Relaxed structures from a DFT study of the gas-phase abstraction RuCl2(CO)3 + SiH3 → RuCl(CO)3 + SiH3Cl

They can include metastable forms and fragments. Learned potentials proposed many of the starting structures.

The products' complex (3 C, 2 Cl, 3 H, 3 O, 1 Ru and 1 Si atoms, doublet), relaxed in ωB97X-D3(BJ):
13
pbc="F F F"
Ru -0.503 1.013 -0.602
C 1.111 0.753 -1.701
O 2.059 0.606 -2.303
C -1.642 0.787 -2.084
O -2.333 0.664 -2.988
C -2.009 1.441 0.603
O -2.846 1.689 1.324
Cl -0.506 -1.552 0.175
Cl 0.94 1.594 1.193
Si 1.179 -1.686 1.414
H 2.322 -1.108 0.686
H 0.876 -1.053 2.706
H 1.353 -3.148 1.577

The reactants' complex (3 C, 2 Cl, 3 H, 3 O, 1 Ru and 1 Si atoms, doublet), relaxed in ωB97X-D3(BJ):
13
pbc="F F F"
Ru -0.318 0.079 -0.483
C 1.27 -0.59 -1.426
O 2.203 -0.974 -1.937
C -1.733 -0.752 -1.86
O -2.476 -1.265 -2.533
C -1.667 0.818 0.74
O -2.419 1.24 1.471
Cl -0.535 -2.021 0.589
Cl 0.013 2.147 -1.38
Si 1.179 0.286 1.412
H 1.813 1.632 1.389
H 0.425 0.141 2.68
H 2.246 -0.74 1.338
